Relaxed point defects in SSe5 (C2)

Each is one defect in a periodic cell, named by the atoms that it adds and removes. Nearby atoms may have rearranged, and its site needn't be the most stable one. Unless it was free, the lattice is the bulk crystal's, which may come from another functional.

One S vacancy (S20Se105, charge -4), relaxed in r2SCAN+rVV10:
125
Lattice="3.7466 10.7721 0.0104 -7.4932 8.6177 -0.0207 0.024 4.3088 29.5468" pbc="T T T"
S -0.054 13.849 0.039
S -3.971 15.832 0.02
S 0.105 0.938 0.07
S -3.724 7.239 0.084
S 0.076 9.594 0.076
S -3.028 10.475 1.41
S -3.027 5.962 1.538
S -6.718 8.234 1.49
S 0.721 8.216 1.493
S 0.793 12.71 1.512
S -3.391 14.59 1.512
Se 0.273 4.318 1.783
Se -4.583 10.304 3.017
Se -4.685 5.903 3.068
Se -0.843 8.219 3.076
Se 2.945 10.379 3.096
Se -0.825 12.498 3.065
Se -5.216 14.336 3.053
Se -0.046 4.802 4.527
Se 0.024 1.146 4.746
Se -3.784 7.382 4.703
Se 0.079 9.645 4.736
Se -3.799 11.803 4.692
Se 0.016 13.947 4.743
Se -3.901 15.907 4.685
Se -2.844 10.307 6.344
Se -2.813 5.959 6.351
Se 0.942 8.129 6.373
Se 0.877 12.5 6.43
Se -3.033 14.553 6.381
Se -2.882 19.001 6.363
Se 0.823 3.779 6.476
Se -4.506 10.229 8.044
Se -0.769 8.18 8.054
Se 2.946 10.357 8.076
Se -0.873 12.458 8.07
Se -4.723 14.569 8.088
Se -0.787 16.728 8.054
Se -0.872 3.92 8.163
Se -3.689 7.396 9.74
Se 0.04 9.698 9.711
Se -3.758 11.761 9.715
Se -3.734 20.469 9.749
Se -0.017 5.376 9.842
Se -0.082 13.913 9.786
Se -3.81 16.042 9.753
Se -2.809 10.349 11.411
Se -2.875 18.979 11.421
Se -2.86 5.947 11.451
Se 0.859 8.28 11.452
Se -6.641 12.5 11.48
Se 0.757 12.458 11.479
Se -3.041 14.583 11.466
Se -0.88 8.424 13.098
Se -4.53 10.275 13.111
Se -4.773 14.645 13.147
Se -0.835 16.773 13.132
Se -4.499 19.064 13.149
Se -0.805 3.827 13.209
Se -0.942 12.509 13.162
Se -0.204 5.565 14.662
Se -3.685 7.457 14.746
Se 0.036 9.765 14.78
Se -3.797 11.7 14.817
Se 0.003 13.988 14.796
Se -3.799 16.076 14.785
Se -3.571 20.533 14.854
Se -2.472 5.893 16.291
Se 0.892 8.093 16.409
Se 0.894 12.495 16.441
Se -2.963 14.55 16.428
Se -2.796 18.849 16.445
Se -2.69 10.107 16.502
Se -6.301 12.103 16.688
Se -0.58 16.688 18.034
Se -0.682 3.807 18.06
Se -0.775 8.018 18.082
Se -4.337 9.941 18.13
Se -0.813 12.424 18.101
Se -4.677 14.419 18.07
Se -4.534 18.891 18.058
Se -3.811 15.987 19.72
Se -3.712 20.38 19.737
Se 0.038 5.231 19.828
Se -3.594 7.318 19.776
Se 0.025 9.55 19.77
Se -3.711 11.589 19.772
Se 0.003 13.941 19.767
Se -2.915 14.557 21.392
Se -2.861 18.902 21.421
Se 0.887 8.094 21.452
Se -2.823 10.213 21.508
Se -6.622 12.337 21.492
Se 0.843 12.451 21.456
Se 0.899 16.593 21.541
Se -0.819 8.066 23.128
Se -0.834 12.445 23.148
Se -4.586 14.503 23.106
Se -0.871 16.686 23.143
Se -4.568 18.875 23.09
Se -4.536 10.203 23.178
Se 2.925 14.488 23.191
Se -0.001 5.235 24.841
Se 0.016 9.532 24.811
Se -0.001 13.95 24.818
Se -3.771 16.03 24.758
Se -3.762 20.315 24.822
Se -3.704 11.678 24.864
Se -0.029 18.13 24.855
Se 0.867 8.035 26.464
Se -6.664 12.408 26.534
Se -2.888 14.623 26.471
Se -3.007 18.827 26.531
Se -2.894 10.218 26.575
Se 0.783 12.501 26.556
Se 0.755 16.675 26.584
S -0.719 8.157 28.043
S -4.494 14.621 28.046
S -4.667 18.95 28.037
S -4.501 10.381 28.145
S -0.776 12.794 28.146
S 3.05 14.804 28.182
S -0.804 16.853 28.179
S -0.237 9.617 29.384
S -3.898 15.948 29.504

One S vacancy (S20Se105, charge -1, atomic moments summing to 0.6 μB), loosely relaxed in r2SCAN+rVV10:
125
Lattice="3.7466 10.7721 0.0104 -7.4932 8.6177 -0.0207 0.024 4.3088 29.5468" pbc="T T T"
S 0.025 5.123 0
S -3.737 7.265 -0.002
S -0.06 9.466 0.01
S -3.801 11.568 -0.007
S 0.776 3.865 1.447
S -2.954 6.024 1.443
S -6.643 8.423 1.355
S -3.118 10.311 1.449
S 0.885 12.465 1.427
S -2.95 14.791 1.395
S 0.738 8.247 1.454
Se 3.144 10.336 2.931
Se -4.539 5.924 3.022
Se -4.754 10.175 2.999
Se -0.736 12.365 2.978
Se -4.51 14.644 2.978
Se -0.785 3.806 3.052
Se -0.832 8.12 3.051
Se 0.063 5.3 4.714
Se -3.732 7.402 4.701
Se 0.045 9.588 4.708
Se -3.773 11.665 4.67
Se 0.035 13.842 4.679
Se -3.708 16.142 4.663
Se 0.06 1.008 4.768
Se 0.927 3.852 6.402
Se -2.848 5.934 6.375
Se 0.904 8.129 6.386
Se -2.912 10.253 6.357
Se 0.903 12.397 6.376
Se -2.872 14.641 6.352
Se -2.854 18.888 6.413
Se -0.817 8.111 8.045
Se -0.831 12.402 8.024
Se -4.547 14.615 8.035
Se -0.787 3.833 8.064
Se -4.602 10.27 8.054
Se 2.929 10.276 8.097
Se -0.805 16.711 8.057
Se 0.039 5.304 9.75
Se -3.723 7.419 9.726
Se 0.005 9.595 9.725
Se -3.734 11.753 9.717
Se 0.006 13.871 9.712
Se -3.7 16.086 9.725
Se -3.733 20.378 9.752
Se -2.872 5.951 11.405
Se 0.873 8.143 11.411
Se -2.881 10.289 11.4
Se -6.604 12.446 11.403
Se 0.854 12.418 11.41
Se -2.866 14.6 11.401
Se -2.882 18.907 11.428
Se -0.821 3.812 13.087
Se -0.834 8.123 13.083
Se -4.582 10.286 13.078
Se 2.908 10.289 13.122
Se -0.849 12.431 13.086
Se -4.566 14.603 13.077
Se -0.832 16.733 13.088
Se 0.012 5.287 14.769
Se -3.738 7.436 14.759
Se -0.007 9.599 14.769
Se -3.738 11.756 14.763
Se 0.008 13.899 14.768
Se -3.727 16.071 14.764
Se -3.738 20.371 14.787
Se -2.89 5.971 16.443
Se 0.853 8.132 16.447
Se -2.905 10.281 16.449
Se -6.629 12.44 16.431
Se -2.881 14.595 16.442
Se 0.836 12.43 16.458
Se -2.89 18.894 16.461
Se -0.84 3.822 18.123
Se -0.847 8.13 18.123
Se -4.609 10.284 18.123
Se -0.874 12.441 18.127
Se -4.58 14.602 18.122
Se -0.848 16.745 18.127
Se -4.596 18.895 18.131
Se 0.022 5.285 19.801
Se -3.742 7.44 19.793
Se -0.01 9.617 19.797
Se -3.76 11.744 19.812
Se -0.015 13.902 19.812
Se -3.734 16.059 19.814
Se -3.747 20.362 19.812
Se 0.849 8.154 21.474
Se -2.91 10.261 21.485
Se -6.659 12.419 21.462
Se 0.807 12.42 21.496
Se -2.917 14.565 21.487
Se 0.882 16.737 21.468
Se -2.907 18.894 21.504
Se -0.853 8.153 23.146
Se -4.634 14.587 23.15
Se 2.863 14.592 23.15
Se -4.612 10.249 23.16
Se -0.904 12.421 23.164
Se -0.813 16.703 23.161
Se -4.602 18.94 23.171
Se -0.028 5.306 24.797
Se -0.014 9.612 24.838
Se -3.779 11.714 24.847
Se -3.767 16.038 24.842
Se 0.064 18.117 24.842
Se -3.752 20.446 24.84
Se -0.043 13.885 24.854
Se 0.866 8.132 26.498
Se -2.891 10.242 26.502
Se 0.789 12.418 26.535
Se -3.022 14.541 26.537
Se 1 16.627 26.518
Se -2.911 18.953 26.511
Se -6.859 12.459 26.614
S -0.693 8.16 28.104
S -4.471 10.343 28.089
S -0.793 12.516 28.111
S -4.624 14.649 28.101
S -0.64 16.783 28.065
S -4.466 19.107 28.101
S 2.944 14.859 28.195
S 0.099 18.006 29.522
S -3.706 20.392 29.527

One interstitial Se atom (S21Se106, charge +2), loosely relaxed in r2SCAN+rVV10:
127
Lattice="3.7466 10.7721 0.0104 -7.4932 8.6177 -0.0207 0.024 4.3088 29.5468" pbc="T T T"
S -3.691 15.804 0.023
S -2.84 6.17 1.301
S -7.013 9.115 1.283
S 0.773 3.934 1.355
S 0.844 8.274 1.426
S -2.952 10.366 1.438
S 0.701 12.568 1.431
S -3.002 14.459 1.43
Se -4.612 14.305 2.934
Se -0.79 3.868 2.961
Se -4.158 5.653 3.034
Se -0.716 8.102 3.033
Se 2.674 10.655 2.958
Se -4.491 10.257 3.069
Se -0.798 12.408 3.074
Se -3.043 17.531 3.063
Se -3.756 15.932 4.543
Se 0.066 5.261 4.708
Se -3.541 7.321 4.689
Se 0.181 13.842 4.741
Se -0.1 1.272 4.847
Se 0.123 9.507 4.772
Se -3.626 11.656 4.779
Se -3.036 19.031 6.343
Se 0.894 3.749 6.39
Se -2.739 5.932 6.431
Se -2.813 10.139 6.437
Se 0.953 12.41 6.45
Se 0.922 8.021 6.457
Se -2.332 14.13 6.739
Se -0.782 3.831 8.095
Se -0.807 8.052 8.098
Se -4.552 10.202 8.085
Se 2.857 10.305 8.123
Se -0.896 12.539 8.102
Se -4.224 14.411 8.062
Se -0.757 16.8 8.071
Se -0.016 9.569 9.749
Se -3.656 16.027 9.725
Se 0.14 5.274 9.764
Se -3.68 7.465 9.751
Se -3.694 11.626 9.792
Se 0.041 14.078 9.798
Se -3.735 20.395 9.765
Se -2.862 5.919 11.412
Se 0.91 8.132 11.421
Se -6.572 12.39 11.43
Se 0.759 12.498 11.423
Se -2.917 18.889 11.419
Se -2.875 10.176 11.5
Se -2.875 14.573 11.451
Se -0.814 3.826 13.092
Se -0.788 8.072 13.089
Se -4.613 10.235 13.136
Se 2.862 10.313 13.104
Se -0.908 12.484 13.119
Se -4.601 14.599 13.093
Se -0.822 16.746 13.098
Se 0.041 5.265 14.794
Se -3.696 7.422 14.77
Se 0 9.576 14.765
Se -3.757 11.721 14.79
Se 0 13.941 14.789
Se -3.738 16.08 14.758
Se -3.759 20.381 14.766
Se 0.862 8.116 16.447
Se 0.815 12.434 16.449
Se -2.915 14.597 16.439
Se -2.914 18.891 16.429
Se -2.877 5.934 16.452
Se -2.906 10.248 16.462
Se -6.644 12.395 16.457
Se -0.871 3.798 18.131
Se -0.851 8.109 18.11
Se -4.618 10.254 18.123
Se -0.888 12.443 18.119
Se -4.623 14.599 18.105
Se -0.852 16.741 18.119
Se -4.618 18.896 18.101
Se -0.02 5.272 19.803
Se -3.742 7.426 19.793
Se -0.02 9.594 19.781
Se -3.78 11.745 19.786
Se -0.027 13.905 19.799
Se -3.765 16.074 19.779
Se -3.769 20.357 19.787
Se -2.909 18.874 21.449
Se 0.839 8.12 21.45
Se -2.918 10.276 21.456
Se -6.671 12.407 21.451
Se 0.81 12.418 21.469
Se -2.93 14.599 21.46
Se 0.836 16.711 21.478
Se -0.876 8.102 23.107
Se -4.637 10.245 23.108
Se -0.906 12.429 23.132
Se 2.856 14.548 23.143
Se -4.652 14.583 23.114
Se -4.618 18.86 23.115
Se -0.861 16.731 23.156
Se -0.054 5.253 24.806
Se -0.055 9.621 24.754
Se -3.84 11.776 24.763
Se -0.043 13.866 24.828
Se -3.803 16.031 24.815
Se 0.006 18.218 24.813
Se -3.777 20.347 24.781
Se -6.646 12.414 26.445
Se -2.868 18.892 26.438
Se 0.783 8.191 26.473
Se -2.959 10.361 26.466
Se 0.777 12.354 26.488
Se -2.987 14.547 26.5
Se 0.827 16.757 26.51
S 2.955 14.47 27.982
S -4.436 18.968 28.046
S -0.776 8.475 28.058
S -4.547 10.356 28.056
S -0.765 12.533 28.107
S -4.561 14.67 28.1
S -0.78 16.875 28.076
S -0.47 5.343 29.191
S 0.113 9.607 29.514
S -3.887 11.635 29.532
S 0.04 13.792 29.526
S -3.74 15.895 29.532
S -0.044 18.129 29.522

One interstitial Se atom (S21Se106, charge -2), loosely relaxed in r2SCAN+rVV10:
127
Lattice="3.7466 10.7721 0.0104 -7.4932 8.6177 -0.0207 0.024 4.3088 29.5468" pbc="T T T"
S 0.195 9.715 0.049
S 0.036 5.15 0.07
S -7.145 9.458 0.129
S -2.858 7.578 0.726
S -2.832 10.802 1.343
S 0.833 12.807 1.331
S -3.194 14.878 1.288
S 0.942 3.941 1.483
S -6.716 7.989 1.532
S 0.806 8.422 1.532
S -2.743 5.856 1.848
Se -4.38 10.303 2.906
Se -0.697 12.645 2.974
Se -4.643 14.655 2.988
Se -0.571 3.636 3.082
Se -4.55 5.896 3.118
Se -0.817 8.379 3.078
Se 2.942 10.364 3.124
Se -3.734 11.799 4.647
Se 0.036 5.235 4.739
Se 0.151 14.023 4.741
Se -3.792 16.131 4.679
Se -3.779 7.379 4.814
Se -7.286 9.569 4.781
Se 0.029 9.8 4.774
Se -2.857 10.351 6.342
Se -2.906 14.641 6.333
Se 0.947 3.841 6.441
Se 0.828 8.233 6.402
Se 0.981 12.497 6.397
Se -2.881 5.96 6.49
Se -2.857 18.783 6.467
Se -4.563 10.268 8.013
Se -0.757 12.49 8.04
Se -4.599 14.606 8.02
Se -0.779 3.802 8.091
Se -0.861 8.206 8.077
Se 2.891 10.274 8.114
Se -0.854 16.681 8.149
Se -3.741 11.758 9.697
Se -3.777 16.059 9.736
Se 0.015 5.301 9.766
Se -3.774 7.416 9.791
Se -0.005 9.666 9.768
Se 0.056 13.918 9.775
Se -3.711 20.329 9.778
Se 0.799 8.159 11.443
Se -2.907 10.287 11.384
Se -6.644 12.431 11.417
Se -2.941 14.567 11.404
Se -2.918 5.964 11.472
Se 0.879 12.421 11.453
Se -2.936 18.822 11.454
Se -4.624 10.248 13.041
Se -0.854 3.814 13.105
Se -0.89 8.174 13.129
Se 2.835 10.242 13.128
Se -0.843 12.428 13.112
Se -4.661 14.554 13.065
Se -0.9 16.693 13.128
Se -3.787 11.715 14.728
Se -0.038 5.31 14.781
Se -3.818 7.407 14.79
Se -0.013 9.613 14.83
Se -0.01 13.886 14.814
Se -3.829 15.996 14.782
Se -3.779 20.291 14.804
Se -2.936 10.227 16.387
Se -6.723 12.429 16.438
Se -2.965 5.936 16.464
Se 0.734 8.094 16.525
Se 0.826 12.413 16.502
Se -3.009 14.509 16.455
Se -3.037 18.76 16.472
Se -4.687 10.155 17.999
Se -0.905 3.899 18.147
Se -4.758 14.521 18.103
Se -0.92 16.643 18.144
Se -4.748 18.826 18.135
Se -0.969 8.161 18.204
Se -0.888 12.402 18.169
Se -3.871 11.675 19.647
Se -3.837 20.331 19.75
Se -0.055 5.375 19.832
Se -3.803 7.348 19.803
Se -0.059 13.872 19.857
Se -3.864 15.85 19.864
Se -0.071 9.546 19.973
Se -3.01 10.269 21.347
Se -6.678 12.413 21.395
Se -2.992 18.797 21.362
Se 0.804 12.395 21.538
Se -3.141 14.266 21.476
Se 0.743 16.679 21.514
Se 0.52 8.099 21.731
Se -4.822 10.177 22.924
Se -1.122 16.468 22.983
Se -4.676 18.765 23.047
Se -4.861 14.327 23.18
Se 2.926 14.565 23.166
Se -0.798 12.444 23.28
Se -1.165 8.772 23.707
Se -0.383 18.142 24.637
Se -3.86 11.351 24.73
Se -3.886 15.856 24.744
Se -3.769 20.269 24.727
Se -0.048 5.284 24.785
Se 0.013 14.138 24.771
Se 0.5 9.692 25.093
Se -2.783 9.564 25.787
Se 0.778 16.872 26.312
Se -2.873 14.51 26.428
Se -3.1 18.769 26.445
Se 1.108 12.861 26.463
Se 0.969 7.936 26.604
Se -6.331 12.185 26.674
S -4.758 18.93 27.95
S -0.716 16.909 28.01
S -0.439 12.804 28.071
S -4.366 14.516 28.082
S 3.248 14.995 28.138
S -0.636 8.193 28.162
Se -5.204 10.548 28.347
S -3.11 11.159 28.366
S -3.786 16.04 29.37
S -0.029 18.259 29.405
S -4.155 20.279 29.379

One interstitial Se atom (S21Se106, charge -4), loosely relaxed in r2SCAN+rVV10:
127
Lattice="3.7466 10.7721 0.0104 -7.4932 8.6177 -0.0207 0.024 4.3088 29.5468" pbc="T T T"
S 0.07 0.9 0.039
S -3.665 11.847 0.023
S -0.144 13.646 0.02
S -2.871 6.92 1.134
S -3.375 15.254 1.223
S 0.757 3.941 1.417
S -6.743 8.183 1.433
S -3.007 10.474 1.417
S 0.842 12.428 1.389
S 0.599 8.306 1.497
Se -0.96 15.235 2.829
Se -4.833 14.783 2.942
Se -0.835 3.742 3.029
Se -4.069 6.672 2.993
Se -4.555 10.388 3.016
Se 2.906 10.287 3.059
Se -0.579 12.205 3.087
Se -0.853 8.323 3.212
Se -3.796 12.054 4.562
Se 0.178 13.861 4.679
Se -3.985 16.169 4.682
Se 0.063 0.875 4.786
Se -0.079 5.185 4.753
Se 0.242 9.729 4.848
Se -2.839 7.773 5.906
Se -2.702 10.783 6.242
Se -2.931 14.662 6.252
Se 0.944 3.711 6.372
Se -2.744 18.736 6.389
Se 0.799 8.138 6.508
Se -2.974 5.545 6.582
Se 1.086 12.221 6.606
Se -1.091 8.445 7.932
Se -4.364 10.379 7.928
Se -4.555 14.512 8.003
Se -0.684 3.514 8.072
Se 3.08 10.025 8.118
Se -0.691 12.53 8.13
Se -1.002 16.495 8.162
Se 0.014 5.197 9.668
Se -3.83 7.26 9.725
Se -3.684 11.808 9.698
Se 0.214 9.587 9.818
Se 0.17 13.951 9.841
Se -3.785 15.967 9.754
Se -3.534 20.132 9.756
Se -2.764 10.292 11.32
Se -2.846 5.954 11.449
Se -6.587 12.452 11.38
Se 0.842 8.029 11.462
Se 1.038 12.483 11.507
Se -2.887 14.51 11.451
Se -2.825 18.669 11.503
Se -4.485 10.239 12.988
Se -0.778 3.83 13.098
Se -0.881 8.156 13.121
Se -0.707 12.443 13.125
Se -4.602 14.53 13.119
Se -4.576 18.79 13.132
Se -0.782 16.648 13.152
Se -3.722 11.742 14.687
Se 0.018 5.336 14.776
Se -3.754 7.407 14.791
Se -0.027 9.597 14.833
Se -3.753 15.979 14.821
Se -3.687 20.282 14.766
Se 0.061 13.898 14.851
Se -2.924 10.321 16.435
Se -6.579 12.468 16.419
Se -2.869 5.974 16.498
Se 0.713 8.116 16.539
Se 0.876 12.394 16.533
Se -2.988 14.492 16.521
Se -2.854 18.838 16.482
Se -0.806 3.793 18.141
Se -4.696 10.454 18.075
Se -1.064 8.184 18.187
Se -0.788 12.511 18.216
Se -4.721 14.609 18.175
Se -0.798 16.711 18.199
Se -4.533 18.939 18.172
Se -3.935 7.652 19.654
Se -0.122 5.272 19.798
Se -0.09 9.59 19.84
Se -3.815 11.813 19.765
Se -3.77 16.069 19.809
Se -3.681 20.449 19.769
Se 0.129 14.021 19.884
Se -2.952 10.17 21.421
Se -2.55 18.764 21.357
Se 0.707 8.035 21.472
Se -6.511 12.196 21.537
Se 0.91 12.377 21.507
Se -2.92 14.55 21.45
Se 1.134 16.393 21.653
Se -0.725 16.63 23.044
Se -4.375 18.818 22.997
Se -1.039 7.92 23.079
Se -4.636 10.088 23.069
Se -0.832 12.418 23.114
Se -4.636 14.505 23.1
Se 3.083 14.309 23.171
Se -3.84 16.079 24.726
Se 0.021 5.183 24.793
Se -0.209 9.493 24.755
Se -3.825 11.6 24.783
Se -0.041 13.911 24.806
Se -0.055 18.143 24.768
Se -3.696 20.215 24.78
Se 0.608 8.033 26.431
Se -3.037 10.144 26.489
Se -6.667 12.419 26.538
Se 0.74 12.418 26.518
Se -3.058 14.657 26.499
Se 0.873 16.721 26.465
Se -2.982 18.705 26.509
S -4.74 18.717 27.873
S -0.718 16.723 28.044
S -0.877 8.175 28.112
S -4.627 10.245 28.061
S -0.849 12.555 28.086
S 2.978 14.85 28.13
S -4.559 15.036 28.109
S -4.083 11.872 29.188
S -4.436 20.272 29.188
S -0.055 9.444 29.524
S -0.108 13.827 29.533

One interstitial Se atom (S21Se106, charge +1, atomic moments summing to 0.7 μB), loosely relaxed in r2SCAN+rVV10:
127
Lattice="3.7466 10.7721 0.0104 -7.4932 8.6177 -0.0207 0.024 4.3088 29.5468" pbc="T T T"
S 0.121 5.411 0.008
S -3.91 7.33 0.008
S -3.682 15.84 0.025
S -7.037 9.32 1.143
S -2.834 6.155 1.303
S 0.802 4.081 1.416
S 0.856 8.322 1.439
S -2.949 10.41 1.417
S -2.986 14.496 1.436
S 0.658 12.603 1.464
Se 2.786 10.752 2.895
Se -2.908 17.725 2.876
Se -0.795 3.948 2.993
Se -4.173 5.59 3.009
Se -0.719 8.131 3.029
Se -4.468 10.262 3.048
Se -4.518 14.473 3.035
Se -0.86 12.419 3.107
Se -3.503 16.065 4.554
Se -3.562 7.225 4.696
Se 0.126 9.558 4.737
Se 0.003 1.36 4.816
Se 0.061 5.316 4.755
Se -3.666 11.703 4.773
Se 0.087 13.786 4.833
Se -2.94 19.095 6.285
Se 0.897 3.788 6.415
Se -2.785 5.85 6.449
Se 0.999 8.075 6.397
Se -2.851 10.161 6.411
Se 0.901 12.287 6.492
Se -2.743 14.345 6.595
Se -0.813 3.756 8.095
Se -0.717 8.051 8.055
Se -4.558 10.237 8.073
Se 2.955 10.263 8.072
Se -0.835 12.257 8.129
Se -4.48 14.53 8.102
Se -0.826 16.685 8.063
Se -3.699 7.39 9.712
Se -3.703 20.35 9.75
Se 0.052 5.22 9.771
Se 0.097 9.514 9.758
Se -3.708 11.695 9.759
Se 0.016 13.786 9.764
Se -3.67 16.029 9.789
Se -2.883 5.9 11.393
Se 0.91 8.03 11.447
Se -2.852 10.218 11.432
Se -6.617 12.364 11.435
Se -2.848 18.864 11.412
Se 0.854 12.348 11.465
Se -2.863 14.532 11.455
Se -0.849 3.77 13.105
Se -0.822 8.065 13.087
Se -4.561 10.23 13.096
Se -0.859 12.388 13.127
Se -4.576 14.54 13.114
Se -0.83 16.711 13.089
Se -4.555 18.852 13.083
Se -0.003 5.247 14.778
Se -3.721 7.406 14.759
Se 0.017 9.542 14.765
Se -3.735 11.714 14.774
Se 0 13.873 14.786
Se -3.73 16.026 14.779
Se -3.722 20.328 14.764
Se -2.893 5.931 16.447
Se -6.65 12.397 16.44
Se -2.879 18.857 16.444
Se 0.854 8.074 16.455
Se -2.886 10.245 16.455
Se 0.845 12.398 16.462
Se -2.897 14.555 16.463
Se -0.866 3.784 18.125
Se -0.86 8.091 18.117
Se -4.597 10.258 18.117
Se -0.859 12.412 18.132
Se -4.61 14.566 18.124
Se -0.852 16.722 18.129
Se -4.597 18.857 18.103
Se -0.03 5.267 19.796
Se -3.755 7.427 19.795
Se -0.019 9.573 19.788
Se -3.764 11.743 19.788
Se -0.016 13.886 19.809
Se -3.764 16.05 19.793
Se -3.766 20.331 19.785
Se -6.673 12.411 21.448
Se 0.833 8.104 21.466
Se -2.914 10.271 21.464
Se 0.826 12.405 21.482
Se -2.927 14.588 21.483
Se 0.829 16.723 21.488
Se -2.912 18.863 21.463
Se -0.879 8.106 23.126
Se -4.635 10.258 23.112
Se -0.895 12.423 23.14
Se -4.659 14.583 23.127
Se 2.856 14.561 23.14
Se -4.628 18.857 23.124
Se -0.861 16.746 23.172
Se -0.059 5.267 24.803
Se -0.063 9.629 24.775
Se -3.837 11.793 24.761
Se -0.043 13.86 24.839
Se -3.824 16.034 24.829
Se -0.001 18.247 24.821
Se -3.793 20.357 24.779
Se -6.656 12.425 26.44
Se -2.879 18.91 26.442
Se 0.746 8.213 26.527
Se -2.957 10.388 26.472
Se 0.754 12.339 26.503
Se -3.016 14.552 26.516
Se 0.81 16.784 26.52
S 2.927 14.463 27.948
S -0.78 8.574 28.125
S -4.549 10.386 28.061
S -0.777 12.567 28.121
S -4.591 14.692 28.111
S -0.801 16.886 28.082
S -4.437 19 28.056
S -0.608 5.406 29.086
S 0.057 13.823 29.532
S -3.77 15.936 29.524
S -0.072 18.143 29.535

One interstitial Se atom (S21Se106, charge -1, atomic moments summing to 0.7 μB), loosely relaxed in r2SCAN+rVV10:
127
Lattice="3.7466 10.7721 0.0104 -7.4932 8.6177 -0.0207 0.024 4.3088 29.5468" pbc="T T T"
S 0.215 0.786 0.056
S -0.069 5.158 0.064
S 0.268 9.694 0.057
S -3.031 7.598 0.947
S -2.839 10.802 1.323
S 0.85 3.917 1.445
S 0.8 12.756 1.396
S -3.174 14.773 1.38
S -6.659 8.066 1.493
S 0.802 8.351 1.535
S -2.918 5.796 1.951
Se -4.377 10.347 2.909
Se -0.729 12.609 3.032
Se -4.686 14.591 3.034
Se -0.629 3.624 3.079
Se -0.819 8.406 3.078
Se 2.983 10.311 3.09
Se -0.959 16.655 3.241
Se -0.007 5.227 4.731
Se -3.724 11.816 4.669
Se -3.863 16.074 4.721
Se -7.306 9.54 4.763
Se 0.085 9.771 4.785
Se 0.116 14.007 4.781
Se -3.84 7.39 4.862
Se -2.838 10.344 6.343
Se 0.914 3.835 6.431
Se 0.827 8.182 6.422
Se 0.972 12.485 6.416
Se -2.954 14.616 6.385
Se -2.922 5.967 6.512
Se -2.884 18.769 6.469
Se -4.552 10.26 8.003
Se -0.806 3.797 8.088
Se -0.883 8.197 8.077
Se 2.861 10.268 8.114
Se -0.77 12.477 8.054
Se -4.651 14.583 8.064
Se -0.882 16.692 8.18
Se -3.749 11.749 9.695
Se -3.814 16.06 9.748
Se -0.013 5.297 9.766
Se -3.777 7.424 9.809
Se -0.021 9.654 9.763
Se 0.041 13.914 9.777
Se -3.723 20.33 9.762
Se 0.788 8.149 11.435
Se -2.897 10.29 11.384
Se -6.654 12.432 11.41
Se 0.874 12.417 11.448
Se -2.957 14.578 11.411
Se -2.925 18.832 11.436
Se -2.921 5.96 11.478
Se -4.616 10.246 13.04
Se -0.87 3.795 13.096
Se -0.901 8.164 13.118
Se 2.848 10.238 13.112
Se -0.85 12.438 13.101
Se -4.671 14.563 13.073
Se -0.895 16.708 13.141
Se -3.795 11.729 14.721
Se -0.053 5.277 14.78
Se -3.795 7.411 14.804
Se -0.022 9.628 14.792
Se -0.014 13.901 14.791
Se -3.823 16.018 14.769
Se -3.769 20.309 14.77
Se -2.921 10.262 16.385
Se -6.706 12.399 16.42
Se -2.993 14.53 16.435
Se -2.963 18.815 16.443
Se -2.953 5.937 16.478
Se 0.771 8.119 16.471
Se 0.835 12.424 16.469
Se -4.643 10.21 18.029
Se -0.901 3.806 18.127
Se -0.875 12.432 18.14
Se -4.733 14.507 18.076
Se -0.922 16.672 18.149
Se -4.685 18.846 18.095
Se -0.912 8.183 18.158
Se -3.802 11.7 19.688
Se -0.048 5.287 19.789
Se -3.798 7.369 19.802
Se -0.019 9.643 19.827
Se -0.04 13.892 19.831
Se -3.88 15.936 19.797
Se -3.794 20.303 19.763
Se -2.951 10.234 21.342
Se -6.642 12.396 21.39
Se -3.003 18.77 21.411
Se 0.765 8.123 21.514
Se 0.83 12.405 21.493
Se -3.09 14.449 21.463
Se 0.797 16.698 21.507
Se -4.756 10.124 22.892
Se -4.84 14.463 23.14
Se -0.979 16.61 23.093
Se -4.675 18.837 23.11
Se -0.859 8.315 23.238
Se -0.822 12.455 23.206
Se 2.957 14.538 23.168
Se -3.864 11.495 24.632
Se -0.155 18.193 24.726
Se 0.022 5.194 24.823
Se 0.041 14.022 24.784
Se -3.906 15.951 24.763
Se -3.739 20.307 24.78
Se 0.21 9.628 24.919
Se -2.871 9.966 26.015
Se -2.934 14.557 26.43
Se 0.861 16.833 26.416
Se 1.029 12.643 26.468
Se -3.111 18.787 26.504
Se 0.861 8.029 26.562
Se -6.288 12.163 26.613
S -0.697 16.893 28.046
S -4.756 18.97 28.023
S -0.747 8.23 28.127
S -0.492 12.848 28.103
S -4.442 14.612 28.071
S 3.245 14.761 28.088
Se -5.053 10.455 28.251
S -3.055 11.307 28.54
S -3.8 16.088 29.377
S -0.048 18.228 29.469
S -4.055 20.242 29.478
